Relaxed structures from a DFT study of the Σ3 (110) twist grain boundary in L12 Al3Sc

They can include metastable forms and reference structures, such as a clean host or a free molecule. Learned potentials proposed many of the starting structures, and made any amorphous part.

One form of the boundary (84 Al and 28 Sc atoms), relaxed in r2SCAN:
112
Lattice="10.0101 0 0.003 0 7.0782 -0.003 2.8649 -1.6012 27.8904" pbc="T T T"
Al 3.348 1.184 0.008
Al 8.331 1.188 0.017
Al 0 3.539 0
Al 5.005 3.539 0
Sc 0.839 1.17 1.432
Al 2.505 3.531 1.439
Sc 4.166 5.901 1.448
Al 9.175 5.893 1.436
Al 5.832 1.189 1.473
Sc 7.507 3.541 1.474
Al 3.327 1.194 2.919
Al 8.334 1.187 2.909
Al 5.011 3.53 2.935
Al 10.017 3.497 2.914
Al 1.659 5.885 2.866
Al 6.667 5.918 2.882
Al 4.166 5.902 4.293
Sc 9.176 5.856 4.268
Al 0.817 1.191 4.369
Al 7.517 3.493 4.406
Sc 2.526 3.556 4.35
Sc 5.777 1.185 4.47
Al 8.408 1.196 5.742
Al 6.686 5.841 5.69
Al 1.649 5.921 5.69
Al 10.118 3.443 5.893
Al 4.994 3.526 5.939
Al 3.063 1.297 6.01
Sc 4.17 6.002 7.021
Al 9.225 5.955 7.029
Sc 7.6 3.587 7.348
Al 2.648 3.629 7.492
Al 5.09 1.509 7.883
Al 9.712 1.497 8.11
Al 1.576 6.213 8.307
Al 6.599 6.27 8.34
Al 10.466 3.835 9.278
Sc 2.343 1.566 9.537
Al 7.306 1.556 9.537
Sc 5.422 3.869 9.528
Al 4.01 6.327 9.711
Sc 9.026 6.262 9.758
Al 8.069 3.85 10.879
Al 4.777 1.559 11.049
Al 9.796 1.577 11.014
Al 3.065 3.91 11.058
Al 6.467 6.234 11.09
Al 1.473 6.308 11.097
Sc 10.573 3.916 12.419
Al 2.267 1.574 12.503
Sc 7.289 1.556 12.491
Al 5.595 3.892 12.478
Sc 3.95 6.277 12.52
Al 8.953 6.28 12.525
Al 9.795 1.572 13.949
Al 3.088 3.893 13.94
Al 8.11 3.897 13.936
Al 1.437 6.272 13.941
Al 6.442 6.272 13.941
Al 4.773 1.568 13.952
Al 3.931 -0.815 15.364
Sc 8.933 -0.812 15.369
Al 7.288 1.573 15.411
Sc 5.595 3.909 15.398
Al 10.617 3.891 15.386
Sc 2.31 1.549 15.47
Al 6.417 -0.769 16.799
Al 11.41 -0.842 16.792
Al 9.819 1.555 16.831
Al 8.106 3.906 16.84
Al 3.087 3.888 16.874
Al 4.814 1.615 17.01
Sc 3.857 -0.797 18.131
Al 8.873 -0.862 18.178
Sc 7.462 1.596 18.361
Al 5.578 3.909 18.352
Sc 10.54 3.899 18.352
Al 2.417 1.631 18.611
Al 6.284 -0.805 19.549
Al 11.307 -0.748 19.582
Al 3.171 3.968 19.779
Al 7.793 3.956 20.006
Al 10.235 1.836 20.397
Sc 5.283 1.878 20.541
Al 3.658 -0.49 20.86
Sc 8.714 -0.537 20.868
Al 9.821 4.168 21.879
Al 7.889 1.939 21.95
Al 2.766 2.022 21.996
Al 4.475 4.269 22.147
Al 11.234 -0.456 22.199
Al 6.197 -0.376 22.199
Sc 7.107 4.28 23.419
Sc 10.357 1.909 23.538
Al 5.366 1.972 23.483
Al 12.067 4.274 23.52
Sc 3.707 -0.391 23.621
Al 8.717 -0.437 23.596
Al 6.216 -0.453 25.007
Al 11.225 -0.42 25.023
Al 7.872 1.936 24.954
Al 2.867 1.968 24.975
Al 4.549 4.278 24.98
Al 9.556 4.271 24.97
Sc 8.718 -0.436 26.441
Sc 5.377 1.924 26.415
Al 10.378 1.934 26.45
Al 7.051 4.276 26.416
Al 3.708 -0.427 26.453
Sc 12.045 4.295 26.457
Al 4.552 4.278 27.872
Al 9.535 4.281 27.881

One form of the boundary (186 Al and 62 Sc atoms), relaxed in r2SCAN:
248
Lattice="10.0101 0 0.0021 0 14.1564 -0.0019 -1.2353 -7.0761 30.8075" pbc="T T T"
Al 0 0 0
Al 5.005 0 0
Al 1.673 2.365 0.013
Al 6.665 2.368 0.008
Al 0 7.078 0
Al 5.005 7.078 0
Al 1.679 9.423 0.003
Al 6.667 9.419 0.008
Sc 2.499 -0.003 1.441
Al 7.503 0.005 1.444
Al 4.171 2.359 1.448
Sc 9.175 2.37 1.438
Sc 9.177 9.431 1.429
Al 0.833 11.79 1.426
Sc 5.844 11.785 1.44
Al 0.831 4.733 1.456
Sc 5.837 4.727 1.457
Sc 2.502 7.082 1.477
Al 7.505 7.081 1.456
Al 4.185 9.419 1.468
Al -0.008 0.024 2.891
Al 4.998 -0.005 2.896
Al 1.664 2.353 2.904
Al 6.679 2.353 2.896
Al 3.335 4.723 2.894
Al 8.345 4.728 2.893
Al -0.012 7.099 2.937
Al 5.001 7.09 2.945
Al 1.671 9.421 2.911
Al 6.686 9.415 2.926
Al 3.347 11.772 2.871
Al 8.347 11.798 2.855
Al 2.499 0.015 4.336
Sc 4.181 2.356 4.34
Sc 0.836 4.731 4.324
Al 5.842 4.707 4.325
Sc 0.843 11.818 4.25
Al 5.85 11.791 4.286
Sc 7.479 0 4.353
Al 9.182 2.344 4.351
Al 2.483 7.118 4.428
Sc 7.471 7.055 4.403
Al 9.178 9.413 4.372
Sc 4.228 9.423 4.46
Al 3.34 4.76 5.749
Al 1.594 9.432 5.747
Al 8.374 11.743 5.667
Al 3.354 11.836 5.694
Al -0.04 0.004 5.767
Al 1.678 2.339 5.795
Al 6.7 2.306 5.801
Al 8.357 4.681 5.761
Al 4.986 0.045 5.888
Al -0.109 7.173 5.917
Al 4.991 7.108 5.997
Al 6.921 9.361 6.022
Al 0.834 11.732 7.011
Sc 5.907 11.813 7.019
Sc 5.868 4.639 7.095
Al 0.858 4.713 7.122
Sc 2.358 -0.05 7.258
Al 4.193 2.261 7.301
Sc 9.279 2.301 7.314
Al 7.442 0.023 7.443
Sc 2.366 7.162 7.391
Al 7.219 7.112 7.705
Al 4.821 9.28 7.803
Al 0.304 9.31 8.167
Al 8.483 11.784 8.347
Al 3.489 11.67 8.386
Al 3.406 4.595 8.466
Al 8.418 4.712 8.501
Al 6.582 2.238 8.68
Al 2.074 2.206 9.044
Al -0.326 0.031 9.143
Al 9.457 7.099 9.414
Sc 4.532 0.084 9.452
Sc 7.62 9.376 9.54
Sc 4.533 7.029 9.596
Al 2.699 9.334 9.55
Al 6.032 11.786 9.726
Sc 0.986 4.737 9.828
Al 6.06 4.659 9.839
Sc 1.023 11.711 9.751
Al 1.906 0.028 10.846
Al -0.029 2.284 10.819
Al 7.002 0.094 10.924
Al 1.907 7.12 10.972
Al 8.543 -2.406 11.087
Al 3.551 -2.324 11.098
Al 5.297 2.357 11.096
Al 6.93 7.081 11.093
Al 0.193 9.378 11.05
Al 5.213 9.412 11.062
Al 8.53 4.671 11.184
Al 3.54 4.762 11.158
Al 4.41 0.038 12.412
Sc 9.43 -0.028 12.43
Sc 2.67 2.349 12.388
Al 1.051 -2.378 12.519
Sc 6.056 -2.353 12.523
Al 7.723 2.336 12.472
Al 4.391 7.089 12.531
Sc 9.421 7.076 12.508
Sc 2.711 9.43 12.515
Al 7.718 9.416 12.508
Al 1.048 4.722 12.562
Sc 6.054 4.743 12.604
Al 1.89 0.005 13.885
Al 6.907 0.018 13.909
Al 0.203 2.342 13.903
Al 5.228 2.349 13.93
Al 3.559 -2.361 13.952
Al 8.555 -2.358 13.954
Al 3.554 4.707 13.986
Al 8.553 4.734 14.01
Al 1.894 7.076 13.977
Al 6.901 7.093 13.986
Al 0.212 9.423 13.962
Al 5.228 9.423 13.958
Al 2.707 2.348 15.35
Sc 1.056 -2.36 15.381
Al 6.062 -2.349 15.394
Al -0.617 -0.001 15.367
Sc 4.388 0.005 15.35
Sc 7.732 2.363 15.408
Sc 1.05 4.713 15.399
Al -0.612 7.078 15.437
Al 2.72 9.426 15.413
Sc 7.726 9.436 15.426
Al 6.074 4.728 15.457
Sc 4.393 7.072 15.457
Al 3.553 -2.347 16.849
Al 8.569 -2.347 16.845
Al 1.88 -0.017 16.821
Al 6.887 0 16.83
Al 0.228 2.342 16.797
Al 5.227 2.369 16.821
Al 3.554 4.727 16.877
Al 8.578 4.734 16.904
Al 1.874 7.058 16.897
Al 6.892 7.071 16.922
Al 0.226 9.434 16.852
Al 5.222 9.437 16.855
Sc 2.727 2.333 18.203
Al 7.733 2.354 18.244
Sc 6.07 -2.354 18.292
Al 1.063 -2.339 18.299
Sc -0.639 0 18.299
Al 4.39 -0.013 18.276
Al 1.058 4.74 18.335
Sc 2.725 9.429 18.283
Al 7.73 9.454 18.288
Sc 6.111 4.728 18.419
Al 4.371 7.038 18.395
Sc -0.649 7.105 18.377
Al 5.241 2.314 19.649
Al 0.251 2.405 19.623
Al 3.569 -2.336 19.745
Al 1.851 -0.005 19.714
Al 3.484 4.719 19.711
Al 5.23 9.4 19.709
Al 0.239 9.482 19.72
Al 8.588 -2.302 19.757
Al 6.874 -0.043 19.835
Al 1.78 6.982 19.883
Al 8.81 4.793 19.987
Al 6.876 7.048 19.961
Sc 7.795 2.339 20.978
Al 2.722 2.417 20.968
Al 2.75 -4.71 21.081
Sc 7.759 -4.635 21.056
Sc 4.248 0.047 21.211
Sc 1.161 -2.3 21.267
Al 6.082 -2.258 21.256
Al -0.675 -0.023 21.393
Sc 4.25 6.993 21.354
Al 9.107 7.045 21.664
Al 6.707 4.87 21.763
Al 2.199 4.838 22.126
Al 0.363 2.365 22.305
Al 5.375 2.481 22.341
Al 5.292 -4.593 22.421
Al 0.298 -4.708 22.46
Al 8.477 -2.234 22.64
Al 3.96 -2.204 23.004
Al 1.563 -0.035 23.101
Sc 6.416 -0.086 23.416
Al 1.34 7.054 23.364
Sc -0.498 4.775 23.493
Al 4.588 4.816 23.506
Sc 6.423 7.127 23.548
Sc 2.913 2.437 23.712
Al 7.923 2.363 23.685
Sc 2.874 -4.737 23.788
Al 7.947 -4.656 23.795
Al 1.86 -2.284 24.785
Al 3.79 -0.032 24.81
Al 8.89 -0.097 24.89
Al 3.796 7.031 24.919
Al 0.424 2.395 25.046
Al 7.103 4.737 25.012
Al 2.081 4.77 25.006
Al 8.821 7.073 25.04
Al 5.427 -4.76 25.113
Al 0.407 -4.667 25.139
Al 7.187 -2.355 25.06
Al 5.441 2.316 25.058
Sc 4.553 -2.347 26.347
Al -0.397 -2.337 26.435
Sc 1.31 0.021 26.404
Al 6.298 -0.042 26.379
Al 2.931 -4.715 26.521
Sc 7.945 2.345 26.483
Al 2.939 2.369 26.482
Al -0.4 4.732 26.455
Sc 4.6 4.72 26.466
Sc 1.302 7.077 26.454
Al 6.282 7.061 26.471
Sc 7.938 -4.742 26.557
Al 5.434 -4.696 27.936
Al 2.095 -2.339 27.881
Al 7.11 -2.344 27.895
Al 3.78 -0.013 27.862
Al 8.793 -0.023 27.87
Al 0.436 2.349 27.914
Al 5.446 2.353 27.912
Al 2.102 4.723 27.911
Al 7.117 4.724 27.903
Al 3.783 7.081 27.911
Al 8.789 7.052 27.916
Al 0.434 -4.722 27.952
Al 4.597 -2.343 29.339
Sc 6.28 -0.006 29.33
Sc 2.945 2.349 29.349
Sc 2.937 -4.708 29.367
Al 7.948 -4.713 29.381
Sc -0.396 -2.355 29.377
Al 1.276 -0.005 29.35
Al 7.951 2.343 29.351
Sc -0.393 4.707 29.369
Al 4.61 4.717 29.359
Al 1.278 7.071 29.363
Sc 6.282 7.079 29.366
Al 2.114 -2.343 30.799
Al 7.102 -2.347 30.804
Al 2.116 4.709 30.799
Al 7.108 4.712 30.793

One form of the boundary (204 Al and 68 Sc atoms), relaxed in r2SCAN:
272
Lattice="10.0101 7.0782 0.0001 -10.0101 7.0782 0.0002 -3.3442 4.0669 33.7205" pbc="T T T"
Al 0 0 0
Al -3.335 2.366 -0.002
Al 1.66 2.364 -0.001
Al 3.332 4.715 0.014
Al 0 7.078 0
Al 5.008 7.08 0.013
Al 1.669 9.447 0.012
Al -1.66 11.794 0.001
Al 3.335 11.791 0.002
Sc -4.17 4.715 1.433
Sc 5.847 4.719 1.448
Sc -7.507 7.076 1.44
Al -2.503 7.076 1.425
Al 7.511 7.083 1.447
Al -5.849 9.446 1.437
Sc -0.829 9.437 1.446
Sc -0.848 2.367 1.456
Al 0.837 4.71 1.46
Sc 2.501 7.081 1.455
Al 4.167 9.446 1.463
Al 0.847 11.791 1.465
Al 1.657 2.37 2.904
Al -1.674 4.705 2.907
Al 3.343 4.716 2.911
Al -5.004 7.079 2.857
Al -0.001 7.063 2.881
Al 5.006 7.087 2.893
Al -3.329 9.457 2.886
Al 1.669 9.45 2.931
Al 6.661 9.466 2.931
Al -1.643 11.793 2.906
Al 3.346 11.783 2.917
Al 0.001 14.155 2.885
Al -7.515 7.092 4.295
Sc -2.505 7.091 4.266
Al 2.498 7.069 4.318
Sc 7.497 7.101 4.31
Sc -5.85 9.443 4.319
Al -4.138 11.78 4.348
Al -0.862 2.389 4.385
Al -4.172 4.702 4.389
Sc 0.866 4.709 4.412
Sc 4.138 9.423 4.386
Al -0.814 9.461 4.359
Sc 0.905 11.8 4.438
Al -5.017 7.044 5.68
Al -0.032 7.104 5.706
Al -3.344 9.409 5.742
Al -1.611 11.806 5.75
Al -0.02 14.208 5.728
Al 1.666 2.371 5.816
Al -1.725 4.699 5.769
Al 4.993 7.036 5.751
Al 3.422 4.639 5.924
Al 1.644 9.464 5.932
Al 6.579 9.539 5.911
Al 3.549 11.715 6.059
Al -2.591 7.001 7.05
Sc -7.541 7.056 7.049
Sc 2.438 7.015 7.071
Al 7.457 7.147 7.106
Al -5.824 9.417 7.278
Sc -0.965 9.411 7.296
Sc -3.919 11.696 7.281
Sc -0.894 2.375 7.36
Al 1.1 4.569 7.542
Al 3.982 9.393 7.506
Al 1.335 11.569 7.799
Al -3.149 4.454 8.123
Al -0.07 6.836 8.414
Al -5.015 6.887 8.363
Al 4.932 6.964 8.452
Al -0.009 14.014 8.477
Al -8.185 9.349 8.75
Al -3.732 9.322 9.085
Al 6.095 9.237 9.353
Sc -5.99 11.432 9.53
Al -0.923 11.465 9.457
Sc 4.14 11.5 9.53
Al -0.814 4.422 9.559
Sc 1.05 9.207 9.581
Al 2.431 6.699 9.773
Al -7.574 6.791 9.783
Sc -2.548 6.79 9.789
Sc -2.545 13.84 9.797
Al -1.495 2.097 10.87
Al -1.598 9.179 10.926
Al -3.374 11.422 10.933
Al 1.591 4.296 11.033
Al -3.318 4.383 11.036
Al -5.035 6.723 11.118
Al -0.01 6.799 11.131
Al -6.762 9.103 11.104
Al 3.401 9.129 11.077
Al 1.671 11.498 11.065
Al 4.987 6.69 11.156
Al -0.01 13.866 11.157
Sc -4.148 9.113 12.426
Sc -0.851 4.404 12.529
Al -2.51 6.76 12.549
Al -9.188 9.107 12.502
Al 0.865 9.145 12.502
Sc 5.894 9.111 12.455
Al -5.863 11.428 12.475
Sc -0.859 11.465 12.49
Al 4.185 11.456 12.5
Sc -7.512 6.731 12.582
Sc 2.496 6.742 12.56
Al -2.506 13.818 12.553
Al 1.661 4.363 13.948
Al -1.671 9.122 13.941
Al 3.353 9.126 13.948
Al -3.354 11.459 13.931
Al -1.657 2.036 13.955
Al -3.343 4.385 13.95
Al -5.006 6.762 13.972
Al 0.003 6.753 13.982
Al 5.003 6.757 13.981
Al -6.681 9.112 13.957
Al 1.668 11.451 13.954
Al 0 13.822 13.992
Al -0.836 4.388 15.419
Al -7.511 6.753 15.429
Sc -2.499 6.759 15.409
Al 2.505 6.754 15.42
Sc -9.177 9.11 15.44
Al -4.17 9.116 15.395
Sc 0.832 9.112 15.41
Al 5.841 9.115 15.393
Sc -5.855 11.459 15.4
Al -0.849 11.46 15.409
Sc 4.167 11.474 15.419
Sc -2.501 13.832 15.411
Al -3.335 4.395 16.846
Al -3.341 11.462 16.84
Al -1.672 2.034 16.86
Al 1.661 4.397 16.863
Al -5 6.759 16.861
Al -0.003 6.762 16.88
Al -6.675 9.113 16.869
Al -1.672 9.112 16.86
Al 3.33 9.112 16.852
Al 1.656 11.465 16.859
Al -5.005 13.827 16.857
Al -0.009 13.829 16.875
Sc -0.844 4.392 18.309
Sc -7.511 6.751 18.302
Al -2.495 6.764 18.312
Sc 2.511 6.765 18.321
Al -9.185 9.109 18.327
Sc -4.176 9.112 18.311
Al 0.826 9.108 18.325
Sc 5.832 9.114 18.28
Al -5.849 11.47 18.3
Sc -0.845 11.465 18.312
Al 4.167 11.471 18.292
Al -2.508 13.836 18.301
Al -3.344 4.402 19.729
Al -8.347 11.467 19.739
Al -3.348 11.471 19.738
Al 1.662 11.462 19.748
Al -5.012 6.773 19.767
Al 0.01 6.765 19.789
Al -6.697 9.098 19.773
Al -1.673 9.102 19.78
Al 3.337 9.112 19.764
Al -0.002 13.839 19.77
Al -5.005 13.861 19.772
Al -1.687 16.188 19.765
Sc 4.168 11.493 21.138
Al -0.838 4.406 21.168
Al -7.529 6.769 21.221
Sc -2.485 6.759 21.231
Al 2.518 6.796 21.245
Al -4.209 9.079 21.218
Al 5.844 9.117 21.218
Sc -5.841 11.482 21.161
Al -0.834 11.464 21.171
Sc -2.493 13.82 21.191
Sc -9.239 9.113 21.266
Sc 0.804 9.111 21.295
Al -3.335 4.359 22.563
Al -6.746 9.095 22.644
Al 3.418 9.121 22.616
Al -3.335 11.425 22.589
Al -8.331 11.534 22.564
Al 1.691 11.501 22.602
Al -5.015 6.726 22.655
Al -0.026 13.841 22.684
Al -4.935 13.928 22.687
Al 0.03 6.802 22.787
Al -1.747 9.046 22.794
Al -1.849 16.127 22.85
Sc -0.799 4.384 23.923
Sc -0.796 11.434 23.932
Al 4.229 11.433 23.938
Al -5.776 11.525 23.947
Sc -4.394 9.017 24.14
Sc -7.484 6.724 24.19
Sc 2.645 6.792 24.191
Al -2.53 13.802 24.161
Al -2.421 6.759 24.263
Al -9.439 8.987 24.367
Al 0.388 8.902 24.636
Al 4.84 8.875 24.97
Al -3.335 4.21 25.244
Al -8.276 11.26 25.268
Al -3.274 11.388 25.306
Al 1.671 11.337 25.357
Al -0.195 13.77 25.597
Al -4.679 6.655 25.922
Al -7.327 8.831 26.215
Al -4.444 13.655 26.179
Sc 0.575 6.528 26.44
Sc -2.38 8.813 26.424
Al 2.479 8.807 26.442
Sc -2.45 15.849 26.36
Al -10.801 11.077 26.614
Sc -5.782 11.209 26.649
Al -0.754 11.224 26.671
Sc 4.197 11.168 26.671
Al -6.894 6.509 27.662
Al -9.923 8.685 27.809
Al -4.989 8.76 27.788
Al -6.766 13.585 27.797
Al -5.011 15.853 27.904
Al -3.324 4.016 27.992
Al -1.733 6.418 27.971
Al 0 8.815 27.979
Al -3.312 11.12 28.014
Al -8.337 11.188 27.97
Al 1.673 11.18 28.041
Al -1.619 13.525 27.951
Sc -4.249 6.424 29.282
Sc -7.482 8.801 29.334
Sc -4.21 13.515 29.308
Al 0.828 13.522 29.332
Al -2.483 15.835 29.335
Al 0.794 6.444 29.373
Al -2.53 8.763 29.362
Sc 2.506 8.781 29.401
Sc -10.842 11.124 29.41
Al 4.17 11.132 29.425
Al -5.842 11.155 29.402
Sc -0.839 11.133 29.455
Al -3.345 4.069 30.836
Al -6.691 6.441 30.803
Al -1.701 6.431 30.814
Al -10.005 8.758 30.79
Al -5.014 8.774 30.79
Al -0.016 8.767 30.835
Al -8.35 11.137 30.827
Al -3.343 11.162 30.839
Al -6.687 13.508 30.809
Al -1.67 13.519 30.813
Al -5.001 15.854 30.816
Al 1.66 11.145 30.863
Al -4.191 6.434 32.255
Al -7.511 8.778 32.258
Sc -2.515 8.787 32.274
Al 2.505 8.778 32.283
Al -10.855 11.141 32.273
Sc -5.845 11.143 32.266
Al -0.841 11.148 32.296
Sc 4.163 11.148 32.28
Sc -9.192 13.505 32.272
Al -4.181 13.514 32.26
Sc 0.826 13.509 32.287
Sc -2.496 15.857 32.264
Al -5.013 8.777 33.709
Al -8.352 11.144 33.707
Al -6.676 13.509 33.706

One form of the boundary (93 Al and 31 Sc atoms), relaxed in r2SCAN:
124
Lattice="10.0101 0 -0.001 0 7.0782 -0.0003 -1.6673 -1.4249 30.7872" pbc="T T T"
Sc 0 0 0
Al 5.005 0 0
Al 1.673 2.355 -0.001
Sc 3.339 4.708 0.018
Al 8.334 4.722 0
Al 7.502 0.005 1.441
Al 9.176 2.367 1.424
Al 2.514 -0.005 1.456
Al 4.175 2.353 1.453
Al 0.842 4.726 1.463
Al 5.83 4.717 1.463
Al 0.014 -0.004 2.869
Sc 5.01 -0.009 2.933
Sc 1.671 2.364 2.888
Al 6.665 2.361 2.874
Al 3.329 4.721 2.944
Sc 8.339 4.725 2.875
Al 7.515 -0.025 4.329
Al 4.181 2.368 4.345
Al 9.163 2.371 4.277
Al 2.527 -0.015 4.392
Al 0.801 4.717 4.417
Al 5.841 4.703 4.388
Sc 0.004 0.052 5.689
Sc 6.706 2.3 5.742
Al 1.663 2.352 5.727
Al 8.34 4.742 5.814
Al 5.057 -0.08 5.88
Sc 3.287 4.703 5.934
Al 9.259 2.482 7.07
Al 4.266 2.247 7.161
Al 2.456 0.084 7.301
Al 5.854 4.643 7.351
Al 7.846 -0.033 7.515
Sc 0.21 5.165 8.049
Al 1.897 2.834 8.272
Al 6.901 2.347 8.563
Sc 5.212 0.018 8.785
Al 2.845 5.215 9.319
Al 0.848 0.54 9.488
Al 7.463 5.101 9.538
Al 9.269 2.939 9.676
Al 4.256 2.7 9.768
Sc 8.294 0.484 10.907
Al 3.333 0.442 11.022
Al 0.05 5.265 10.961
Al 6.67 2.834 11.108
Sc 1.7 2.884 11.089
Sc 5.008 5.132 11.15
Al 5.808 0.471 12.423
Al 7.535 5.202 12.448
Al 0.834 0.483 12.454
Al 9.188 2.818 12.494
Al 2.506 5.208 12.512
Al 4.157 2.812 12.555
Al 8.331 0.462 13.909
Sc 6.681 2.828 13.94
Sc 0.001 5.19 13.911
Sc 3.331 0.462 13.961
Al 1.656 2.823 13.956
Al 5.021 5.193 13.969
Al 0.81 0.467 15.383
Al 5.849 0.466 15.382
Al 4.17 2.826 15.393
Al 9.175 2.826 15.392
Al 2.491 5.186 15.405
Al 7.529 5.185 15.404
Al 3.319 0.459 16.818
Sc 1.659 2.824 16.847
Al 6.683 2.829 16.831
Sc 5.009 5.19 16.826
Sc 8.338 0.462 16.876
Al 0.009 5.19 16.878
Al 4.182 2.84 18.232
Al 5.833 0.444 18.275
Al 0.804 0.45 18.338
Al -0.848 2.834 18.293
Al 7.506 5.169 18.333
Al 2.532 5.181 18.364
Sc 3.331 0.52 19.637
Al 1.669 2.818 19.679
Sc 6.639 2.768 19.698
Al 8.29 0.387 19.826
Al 5.006 5.211 19.765
Sc 0.046 5.168 19.88
Al 4.083 2.952 21.019
Al -0.93 2.713 21.111
Al 0.877 0.551 21.249
Al 7.491 5.112 21.299
Al 5.495 0.437 21.468
Sc 3.127 5.634 22.002
Al 1.438 3.305 22.224
Al 6.443 2.818 22.515
Sc 8.129 0.487 22.738
Al 0.494 5.685 23.272
Al 2.486 1.009 23.436
Al 5.884 5.568 23.486
Al 4.073 3.405 23.626
Al -0.919 3.17 23.717
Sc 5.052 0.95 24.853
Al 3.283 5.733 24.907
Al -0.001 0.91 24.973
Sc 1.633 3.352 25.045
Al 6.677 3.3 25.06
Sc 8.336 5.6 25.098
Al 2.498 0.949 26.399
Al 7.539 0.935 26.37
Al 4.158 3.285 26.442
Al 5.812 5.667 26.395
Al -0.824 3.281 26.51
Al 0.825 5.677 26.458
Al 5.01 0.931 27.843
Sc 0.001 0.927 27.912
Al 1.674 3.291 27.913
Sc 6.669 3.288 27.899
Sc 3.329 5.661 27.854
Al 8.326 5.656 27.918
Al 2.51 0.936 29.324
Al 7.498 0.926 29.324
Al 4.165 3.299 29.334
Al 0.838 5.647 29.346
Al 5.825 5.657 29.33
Al -0.836 3.285 29.362
Sc 5 0.944 30.769

One form of the boundary (93 Al and 31 Sc atoms), relaxed in r2SCAN:
124
Lattice="10.0101 0 0.001 0 7.0782 0.0016 1.189 3.9726 30.7866" pbc="T T T"
Sc 3.341 1.176 0.009
Al 8.351 1.171 0.011
Sc 0 3.539 0
Al 5.005 3.539 0
Al 2.497 3.54 1.438
Al 7.508 3.539 1.439
Al 0.837 1.174 1.461
Al 5.852 1.168 1.464
Al 4.173 5.913 1.455
Al 9.172 5.911 1.452
Al 3.347 1.161 2.916
Sc 4.993 3.543 2.868
Al 10.002 3.548 2.862
Sc 1.657 5.9 2.9
Al 6.679 5.918 2.901
Sc 8.38 1.184 2.961
Al 5.881 1.179 4.341
Al 2.476 3.502 4.299
Al 7.474 3.573 4.292
Al 4.166 5.902 4.35
Al 9.16 5.922 4.376
Al 0.874 1.119 4.507
Sc 9.928 3.528 5.635
Al 4.935 3.589 5.681
Sc 3.517 1.138 5.859
Al 1.637 5.902 5.853
Sc 6.602 5.909 5.852
Al 8.486 1.1 6.111
Al 2.344 3.538 7.051
Al 7.369 3.478 7.084
Al 9.245 5.844 7.28
Al 3.855 5.857 7.507
Al 6.292 7.975 7.896
Sc 1.341 7.933 8.044
Al 9.728 3.228 8.365
Sc 4.773 3.271 8.372
Al 5.879 5.644 9.384
Al 8.833 7.788 9.502
Al 3.946 7.873 9.452
Al 2.254 3.109 9.703
Al 7.295 3.191 9.701
Al 0.529 5.543 9.656
Sc 3.164 5.533 10.925
Al 8.124 5.538 11.03
Al 1.42 7.839 10.987
Sc 6.413 7.906 11.04
Sc 9.774 3.122 11.129
Al 4.776 3.173 11.099
Al 2.271 3.188 12.512
Al 7.283 3.157 12.528
Al 0.605 5.529 12.488
Al 5.613 5.543 12.475
Al 8.932 7.841 12.476
Al 3.927 7.88 12.455
Sc 4.779 3.176 13.941
Al 3.105 5.534 13.914
Sc 1.423 7.88 13.922
Al 6.431 7.878 13.95
Al 9.778 3.167 13.968
Sc 8.104 5.522 13.964
Al 2.271 3.173 15.393
Al 7.267 3.172 15.422
Al 0.596 5.529 15.393
Al 5.601 5.529 15.393
Al 3.935 7.886 15.363
Al 8.931 7.885 15.392
Al 4.771 3.18 16.836
Sc 3.099 5.536 16.821
Al 1.424 7.891 16.818
Sc 6.423 7.882 16.845
Sc 9.779 3.177 16.864
Al 8.097 5.524 16.871
Al 2.27 3.216 18.309
Al 7.276 3.178 18.33
Al 5.589 5.515 18.31
Al 10.597 5.529 18.297
Al 3.919 7.901 18.257
Al 8.931 7.87 18.274
Sc 4.789 3.152 19.745
Sc 1.428 7.936 19.657
Al 6.426 7.885 19.687
Al 9.782 3.219 19.798
Al 3.078 5.52 19.756
Sc 8.038 5.524 19.861
Al 10.673 5.515 21.13
Al 3.908 7.867 21.085
Al 8.948 7.949 21.083
Al 7.257 3.185 21.333
Al 2.37 3.27 21.284
Al 5.323 5.414 21.401
Al 1.474 7.83 22.42
Sc 6.429 7.787 22.414
Sc 9.861 3.125 22.741
Al 4.91 3.083 22.89
Al 7.348 5.201 23.279
Al 1.958 5.214 23.505
Al 8.858 7.52 23.735
Al 3.834 7.579 23.702
Al 2.716 9.957 24.675
Sc 4.6 5.149 24.934
Al 9.565 5.156 24.933
Sc 7.685 9.92 24.927
Al 6.268 7.469 25.105
Sc 1.274 7.529 25.151
Al 10.328 9.939 26.278
Al 2.043 5.136 26.409
Al 7.036 5.156 26.435
Al 5.321 9.878 26.445
Al 3.729 7.485 26.493
Al 8.726 7.556 26.486
Sc 2.823 9.874 27.825
Al 4.523 5.14 27.884
Sc 9.546 5.158 27.886
Al 1.2 7.51 27.924
Sc 6.209 7.515 27.918
Al 7.856 9.897 27.87
Al 2.03 5.147 29.334
Al 7.029 5.145 29.331
Al 3.694 7.519 29.346
Al 8.705 7.518 29.348
Al 5.351 9.89 29.322
Al 10.365 9.884 29.324
Al 2.852 9.886 30.775
Sc 7.861 9.881 30.776
